Relaxed crystal structures

ZnBeSe2 (Pna21), relaxed in r2SCAN:
{"group": "Pna2_1", "cell": {"a": 6.585, "b": 7.65, "c": 6.283}, "sites": [["Be", "4a", 0.0776, 0.1256, 0], ["Zn", "4a", 0.0873, 0.624, 0.0017], ["Se", "4a", 0.0682, 0.1108, 0.3581], ["Se", "4a", 0.0977, 0.6392, 0.3907]]}

ZnBeTe2 (Pna21), relaxed in r2SCAN:
{"group": "Pna2_1", "cell": {"a": 7.162, "b": 8.307, "c": 6.839}, "sites": [["Be", "4a", 0.0786, 0.1257, 0], ["Zn", "4a", 0.0864, 0.6242, 0.0017], ["Te", "4a", 0.0711, 0.1131, 0.3605], ["Te", "4a", 0.0955, 0.6368, 0.3878]]}

CuZn2AlS4 (I-42m), relaxed in r2SCAN:
{"group": "I-42m", "cell": {"a": 5.342, "c": 10.63}, "sites": [["Cu", "2a", 0, 0, 0], ["Al", "2b", 0, 0, 0.5], ["Zn", "4d", 0, 0.5, 0.25], ["S", "8i", 0.2537, 0.2537, 0.1214]]}

ZnBeSe2 (Pmc21), relaxed in r2SCAN:
{"group": "Pmc2_1", "cell": {"a": 3.802, "b": 6.641, "c": 6.289}, "sites": [["Zn", "2a", 0, 0.3289, 0], ["Be", "2b", 0.5, 0.8394, -0.0035], ["Se", "2a", 0, 0.3179, 0.3884], ["Se", "2b", 0.5, 0.8525, 0.3543]]}

ZnBeSe2 (Pmn21), relaxed in r2SCAN:
{"group": "Pmn2_1", "cell": {"a": 3.803, "b": 13.282, "c": 6.287}, "sites": [["Zn", "2a", 0, 0.0397, 0.99], ["Be", "2a", 0, 0.2165, 0.4915], ["Be", "2a", 0, 0.5432, -0.017], ["Zn", "2a", 0, 0.6998, 0.4905], ["Se", "2a", 0, 0.0583, 0.3728], ["Se", "2a", 0, 0.2099, 0.8455], ["Se", "2a", 0, 0.528, 0.3477], ["Se", "2a", 0, 0.7049, 0.8806]]}

ZnBeSe2 (Pm), relaxed in r2SCAN:
{"group": "Pm", "cell": {"a": 9.178, "b": 3.809, "c": 9.11, "beta": 92.81}, "sites": [["Zn", "1a", 0.0417, 0, 0.9583], ["Zn", "1b", 0.3096, 0.5, 0.7123], ["Be", "1a", 0.5548, 0, 0.4588], ["Be", "1b", 0.7871, 0.5, 0.2039], ["Zn", "1b", 0.2214, 0.5, 0.2912], ["Be", "1a", 0.4753, 0, 0.0479], ["Be", "1b", 0.7055, 0.5, 0.7965], ["Zn", "1a", 0.9495, 0, 0.5362], ["Se", "1a", 0.2514, 0, 0.1331], ["Se", "1b", 0.4964, 0.5, 0.912], ["Se", "1a", 0.7174, 0, 0.6565], ["Se", "1b", 0.9717, 0.5, 0.3749], ["Se", "1b", 0.4228, 0.5, 0.4759], ["Se", "1a", 0.6519, 0, 0.2328], ["Se", "1b", 0.8796, 0.5, 0.9804], ["Se", "1a", 0.1487, 0, 0.7212]]}

ZnBeSe2 (Pmn21), relaxed in HSEsol:
{"group": "Pmn2_1", "cell": {"a": 3.775, "b": 13.189, "c": 6.236}, "sites": [["Zn", "2a", 0, 0.0396, 0.99], ["Be", "2a", 0, 0.217, 0.4917], ["Be", "2a", 0, 0.5432, 0.9833], ["Zn", "2a", 0, 0.6994, 0.4908], ["Se", "2a", 0, 0.059, 0.3735], ["Se", "2a", 0, 0.21, 0.8454], ["Se", "2a", 0, 0.5275, 0.3476], ["Se", "2a", 0, 0.7048, 0.8817]]}

ZnBeSe2 (Pmc21), relaxed in r2SCAN:
{"group": "Pmc2_1", "cell": {"a": 3.805, "b": 26.613, "c": 6.279}, "sites": [["Zn", "2a", 0, 0.0452, 0.0049], ["Zn", "2b", 0.5, 0.0914, 0.5], ["Be", "2b", 0.5, 0.1726, -0.0039], ["Be", "2a", 0, 0.2134, 0.4954], ["Zn", "2a", 0, 0.2937, 0.0003], ["Be", "2b", 0.5, 0.3343, 0.4985], ["Be", "2b", 0.5, 0.4159, -0.0013], ["Zn", "2a", 0, 0.4566, 0.5022], ["Se", "2a", 0, 0.0421, 0.3872], ["Se", "2b", 0.5, 0.0933, 0.8859], ["Se", "2b", 0.5, 0.1774, 0.3601], ["Se", "2a", 0, 0.2079, 0.8604], ["Se", "2a", 0, 0.2941, 0.3919], ["Se", "2b", 0.5, 0.3393, 0.8567], ["Se", "2b", 0.5, 0.4113, 0.3566], ["Se", "2a", 0, 0.4552, 0.8912]]}

ZnBeSe2 (Pmc21), relaxed in HSEsol:
{"group": "Pmc2_1", "cell": {"a": 3.776, "b": 26.44, "c": 6.229}, "sites": [["Zn", "2a", 0, 0.0452, 0.0049], ["Zn", "2b", 0.5, 0.0918, 0.5001], ["Be", "2b", 0.5, 0.1729, -0.0034], ["Be", "2a", 0, 0.2137, 0.4959], ["Zn", "2a", 0, 0.2939, 0.0007], ["Be", "2b", 0.5, 0.3343, 0.4988], ["Be", "2b", 0.5, 0.416, -0.001], ["Zn", "2a", 0, 0.4566, 0.5025], ["Se", "2a", 0, 0.0422, 0.3882], ["Se", "2b", 0.5, 0.0937, 0.8868], ["Se", "2b", 0.5, 0.1779, 0.3601], ["Se", "2a", 0, 0.208, 0.8605], ["Se", "2a", 0, 0.2943, 0.3931], ["Se", "2b", 0.5, 0.3396, 0.8566], ["Se", "2b", 0.5, 0.4111, 0.3565], ["Se", "2a", 0, 0.4551, 0.8922]]}

ZnBeSe2 (Pmn21), relaxed in r2SCAN:
{"group": "Pmn2_1", "cell": {"a": 3.804, "b": 39.906, "c": 6.282}, "sites": [["Zn", "2a", 0, 0.0135, 0.0034], ["Zn", "2a", 0, 0.077, 0.503], ["Zn", "2a", 0, 0.8959, 0.5008], ["Zn", "2a", 0, 0.1904, 0.0007], ["Zn", "2a", 0, 0.6762, -0.0012], ["Zn", "2a", 0, 0.5671, 0.499], ["Be", "2a", 0, 0.8377, 0.0017], ["Be", "2a", 0, 0.2425, 0.4933], ["Be", "2a", 0, 0.729, 0.4932], ["Be", "2a", 0, 0.3512, 0.9972], ["Be", "2a", 0, 0.4057, 0.4973], ["Be", "2a", 0, 0.514, 0.9936], ["Se", "2a", 0, 0.0186, 0.3844], ["Se", "2a", 0, 0.0717, 0.8843], ["Se", "2a", 0, 0.8906, 0.8835], ["Se", "2a", 0, 0.8395, 0.3556], ["Se", "2a", 0, 0.1886, 0.3907], ["Se", "2a", 0, 0.2474, 0.858], ["Se", "2a", 0, 0.7336, 0.8582], ["Se", "2a", 0, 0.6754, 0.3905], ["Se", "2a", 0, 0.3544, 0.3556], ["Se", "2a", 0, 0.4024, 0.8556], ["Se", "2a", 0, 0.5677, 0.8906], ["Se", "2a", 0, 0.5098, 0.3587]]}

ZnBeSe2 (Pmn21), relaxed in HSEsol:
{"group": "Pmn2_1", "cell": {"a": 3.775, "b": 39.637, "c": 6.232}, "sites": [["Zn", "2a", 0, 0.0135, 0.0034], ["Zn", "2a", 0, 0.0774, 0.5031], ["Zn", "2a", 0, 0.8957, 0.5009], ["Zn", "2a", 0, 0.1908, 0.0016], ["Zn", "2a", 0, 0.676, -0.0003], ["Zn", "2a", 0, 0.567, 0.4999], ["Be", "2a", 0, 0.8372, 0.0021], ["Be", "2a", 0, 0.2429, 0.4942], ["Be", "2a", 0, 0.7288, 0.4941], ["Be", "2a", 0, 0.3513, 0.9978], ["Be", "2a", 0, 0.4059, 0.4979], ["Be", "2a", 0, 0.5139, 0.9946], ["Se", "2a", 0, 0.0189, 0.3852], ["Se", "2a", 0, 0.0718, 0.8852], ["Se", "2a", 0, 0.89, 0.8844], ["Se", "2a", 0, 0.8392, 0.3558], ["Se", "2a", 0, 0.189, 0.3923], ["Se", "2a", 0, 0.2479, 0.8585], ["Se", "2a", 0, 0.7335, 0.8588], ["Se", "2a", 0, 0.6752, 0.3921], ["Se", "2a", 0, 0.3547, 0.3558], ["Se", "2a", 0, 0.4024, 0.8558], ["Se", "2a", 0, 0.5676, 0.8922], ["Se", "2a", 0, 0.5096, 0.3593]]}

ZnBeSe2 (Pmn21), relaxed in HSEsol:
{"group": "Pmn2_1", "cell": {"a": 3.778, "b": 19.804, "c": 6.234}, "sites": [["Zn", "2a", 0, 0.0326, 0.003], ["Zn", "2a", 0, 0.1492, 0.5039], ["Zn", "2a", 0, 0.366, 0.0001], ["Be", "2a", 0, 0.7974, 0.4988], ["Be", "2a", 0, 0.6884, 0.9982], ["Be", "2a", 0, 0.472, 0.4947], ["Se", "2a", 0, 0.0324, 0.3873], ["Se", "2a", 0, 0.1503, 0.8919], ["Se", "2a", 0, 0.7907, 0.856], ["Se", "2a", 0, 0.6952, 0.3561], ["Se", "2a", 0, 0.3647, 0.3924], ["Se", "2a", 0, 0.4809, 0.8593]]}

ZnBeSe2 (Pm), relaxed in r2SCAN:
{"group": "Pm", "cell": {"a": 39.925, "b": 3.805, "c": 6.28, "beta": 90}, "sites": [["Zn", "1a", 0.0153, 0, 0.005], ["Zn", "1a", 0.0758, 0, 0.5049], ["Zn", "1b", 0.1064, 0.5, -0.0001], ["Zn", "1a", 0.2415, 0, 0.5001], ["Zn", "1a", 0.3501, 0, -0.0003], ["Zn", "1b", 0.4843, 0.5, 0.5], ["Zn", "1b", 0.5931, 0.5, 0.0022], ["Zn", "1b", 0.6508, 0.5, 0.5021], ["Zn", "1b", 0.7595, 0.5, 0.0002], ["Zn", "1a", 0.8944, 0, 0.4998], ["Zn", "1b", 0.9251, 0.5, 0.0048], ["Zn", "1b", 0.9855, 0.5, 0.505], ["Be", "1b", 0.1607, 0.5, 0.4962], ["Be", "1a", 0.1878, 0, 0.9954], ["Be", "1b", 0.2682, 0.5, 0.9982], ["Be", "1b", 0.3231, 0.5, 0.4981], ["Be", "1a", 0.4033, 0, 0.4945], ["Be", "1b", 0.4313, 0.5, 0.9946], ["Be", "1a", 0.5116, 0, 0.9982], ["Be", "1a", 0.5658, 0, 0.4986], ["Be", "1a", 0.678, 0, 0.9986], ["Be", "1a", 0.7325, 0, 0.4983], ["Be", "1b", 0.813, 0.5, 0.4953], ["Be", "1a", 0.8402, 0, 0.9961], ["Se", "1a", 0.0177, 0, 0.3868], ["Se", "1a", 0.0735, 0, 0.8871], ["Se", "1b", 0.1079, 0.5, 0.3857], ["Se", "1b", 0.1637, 0.5, 0.8601], ["Se", "1a", 0.1843, 0, 0.3605], ["Se", "1a", 0.2415, 0, 0.8917], ["Se", "1b", 0.272, 0.5, 0.3564], ["Se", "1b", 0.3195, 0.5, 0.8564], ["Se", "1a", 0.3497, 0, 0.3915], ["Se", "1a", 0.4074, 0, 0.8597], ["Se", "1b", 0.427, 0.5, 0.3596], ["Se", "1b", 0.4849, 0.5, 0.8916], ["Se", "1a", 0.5147, 0, 0.3566], ["Se", "1a", 0.5629, 0, 0.8565], ["Se", "1b", 0.592, 0.5, 0.3911], ["Se", "1b", 0.6519, 0.5, 0.891], ["Se", "1a", 0.6811, 0, 0.3565], ["Se", "1a", 0.7291, 0, 0.8566], ["Se", "1b", 0.7592, 0.5, 0.3917], ["Se", "1b", 0.8166, 0.5, 0.8603], ["Se", "1a", 0.8371, 0, 0.36], ["Se", "1a", 0.893, 0, 0.8857], ["Se", "1b", 0.9273, 0.5, 0.3871], ["Se", "1b", 0.9832, 0.5, 0.8868]]}
